Relaxed surfaces of CoS2 (Pa-3)

Miller indices refer to the conventional cell with roughly a = 5.5 Å. A slab's termination, or an adsorbate's site, needn't be the most stable one. Unless it was free, the lattice is the bulk crystal's, which may come from another functional.

A (100) slab (8 Co and 16 S atoms, net moment 8 μB), relaxed in r2SCAN+rVV10:
24
Lattice="5.5049 0 0 0 5.5049 0 0 0 23.49" pbc="T T F"
S 2.115 0.672 6.933
S 0.637 3.424 6.933
Co 2.702 2.729 7.644
Co 0.05 5.482 7.644
S 4.89 2.133 8.055
S 3.367 4.886 8.055
S 2.139 2.131 9.773
S 0.613 4.884 9.773
Co 5.501 2.74 10.348
Co 2.757 5.493 10.348
S 4.894 0.604 10.956
S 3.363 3.356 10.956
S 2.142 0.604 12.534
S 0.611 3.356 12.534
Co 2.748 2.74 13.142
Co 0.004 5.493 13.142
S 4.892 2.131 13.717
S 3.366 4.884 13.717
S 2.138 2.133 15.435
S 0.615 4.886 15.435
Co 5.455 2.729 15.846
Co 2.802 5.482 15.846
S 4.868 0.672 16.557
S 3.39 3.424 16.557

A (210) slab (20 Co and 40 S atoms, net moment 12 μB), relaxed in r2SCAN+rVV10 with the first 20 atoms held:
60
Lattice="5.5049 0 0 0 12.3094 0 0 0 25.516" pbc="T T F"
Co 0 2.462 10.703
Co 2.752 8.617 10.703
S 2.146 3.275 10.974
S 0.606 9.43 10.974
S 0.606 0.271 11.12
S 2.146 6.426 11.12
Co 2.752 0 11.934
Co 0 6.155 11.934
S 3.359 5.884 12.747
S 4.899 12.038 12.747
S 4.899 2.879 12.894
S 3.359 9.034 12.894
Co 2.752 3.693 13.165
Co 0 9.848 13.165
S 0.606 4.506 13.436
S 2.146 10.661 13.436
S 2.146 1.502 13.582
S 0.606 7.657 13.582
Co 0 1.231 14.396
Co 2.752 7.386 14.396
S 3.179 3.401 7.729
S 5.078 9.555 7.729
S 4.576 0.542 7.915
S 3.682 6.696 7.915
S 1.016 5.509 8.064
S 1.737 11.664 8.064
Co 2.577 1.377 8.336
Co 0.176 7.532 8.336
Co 5.047 4.048 8.413
Co 3.21 10.203 8.413
S 0.442 2.126 8.515
S 2.31 8.28 8.515
Co 2.863 5.009 9.341
Co 5.395 11.163 9.341
S 3.299 1.642 10.443
S 4.806 4.597 10.396
S 4.958 7.797 10.443
S 3.452 10.752 10.396
S 3.348 0.975 15.219
S 4.909 7.129 15.219
S 3.363 4.099 15.339
S 4.894 10.254 15.339
Co 5.49 4.936 15.619
Co 2.767 11.091 15.619
S 2.13 5.757 15.839
S 0.623 11.911 15.839
S 0.588 2.775 16.099
S 2.165 8.93 16.099
Co 2.744 2.518 16.835
Co 0.009 8.672 16.835
S 4.84 2.168 17.689
S 3.418 8.323 17.689
Co 5.454 0.021 17.847
S 4.923 5.421 17.813
Co 2.804 6.175 17.847
S 3.335 11.576 17.813
S 2.09 0.864 18.292
S 0.662 7.019 18.292
S 2.279 4.093 18.412
S 0.474 10.248 18.412

A (110) slab (12 Co and 24 S atoms, net moment 8 μB), relaxed in r2SCAN+rVV10:
36
Lattice="5.5049 0 0 0 7.7851 0 0 0 25.9291" pbc="T T F"
S 3.068 0.053 7.206
S 4.849 5.028 8.147
S 0.591 6.693 8.124
Co 2.721 5.905 8.298
Co 2.897 1.81 8.377
S 5.013 1.958 8.903
S 2.141 3.851 9.129
Co 0.032 0.015 10.104
S 2.132 0.865 10.139
Co 5.482 3.883 10.054
S 3.387 6.924 10.144
S 3.383 3.884 10.898
S 0.609 5.836 11.115
S 4.918 1.082 11.989
Co 2.755 1.948 12.022
S 0.611 2.824 11.978
Co 2.794 5.83 12.01
S 4.917 5.841 12.849
S 2.165 7.783 13.08
Co 0.041 0.008 13.919
Co 0.003 3.891 13.907
S 2.166 4.757 13.94
S 3.364 3.015 13.951
S 3.362 0.003 14.814
S 0.631 1.955 15.032
S 4.884 4.974 15.79
Co 2.785 5.824 15.825
S 0.634 6.7 15.785
Co 2.729 1.955 15.875
S 4.893 1.988 16.8
S 2.26 3.881 17.027
Co 0.145 4.029 17.552
Co 5.473 7.719 17.631
S 2.096 0.811 17.782
S 3.343 6.931 17.805
S 0.315 5.786 18.724

A (201) slab (20 Co and 40 S atoms, net moment 16 μB), relaxed in r2SCAN+rVV10:
60
Lattice="5.5049 0 0 0 12.3094 0 0 0 25.9335" pbc="T T F"
S 5.205 11.502 7.117
S 0.654 8.292 7.201
S 4.875 6.711 7.65
Co 2.762 7.49 7.674
Co 5.373 1.19 7.764
S 0.616 3.29 7.811
S 3.264 1.562 8.16
S 2.154 10.78 8.378
Co 0.074 9.946 8.719
Co 2.69 3.659 8.766
S 3.402 9.178 8.944
S 2.1 5.83 9.048
S 4.863 4.002 9.372
S 0.621 0.855 9.698
Co 5.467 6.156 9.843
Co 2.724 0.054 9.91
S 4.901 11.497 10.206
S 0.61 8.35 10.287
S 3.352 6.403 10.691
S 2.118 3.282 10.905
Co 2.776 8.628 11.109
Co 5.49 2.468 11.166
S 3.356 1.648 11.404
S 2.154 10.833 11.518
S 4.904 8.879 11.932
S 0.584 5.745 12.057
Co 0.001 11.082 12.347
Co 2.747 4.925 12.365
S 4.891 4.116 12.631
S 0.604 0.954 12.786
S 3.357 11.355 13.148
S 2.138 8.193 13.302
Co 2.753 1.228 13.586
Co 5.5 7.384 13.568
S 3.337 6.564 13.876
S 2.152 3.43 14.001
S 4.906 1.477 14.415
S 0.603 10.661 14.529
Co 0.023 3.682 14.824
Co 2.738 9.841 14.767
S 4.871 9.027 15.029
S 0.599 5.907 15.242
S 3.362 3.959 15.647
S 2.149 0.812 15.728
Co 5.477 12.256 16.023
Co 2.715 6.153 16.09
S 3.373 11.454 16.235
S 2.11 8.308 16.562
S 4.853 6.48 16.885
S 0.65 3.131 16.989
Co 2.826 2.364 17.214
Co 5.442 8.651 17.167
S 4.907 1.529 17.555
S 0.512 10.747 17.774
S 3.368 9.019 18.122
Co 2.62 11.119 18.169
Co 0.01 4.819 18.259
S 2.122 5.599 18.284
S 3.406 4.018 18.733
S 2.453 0.808 18.816
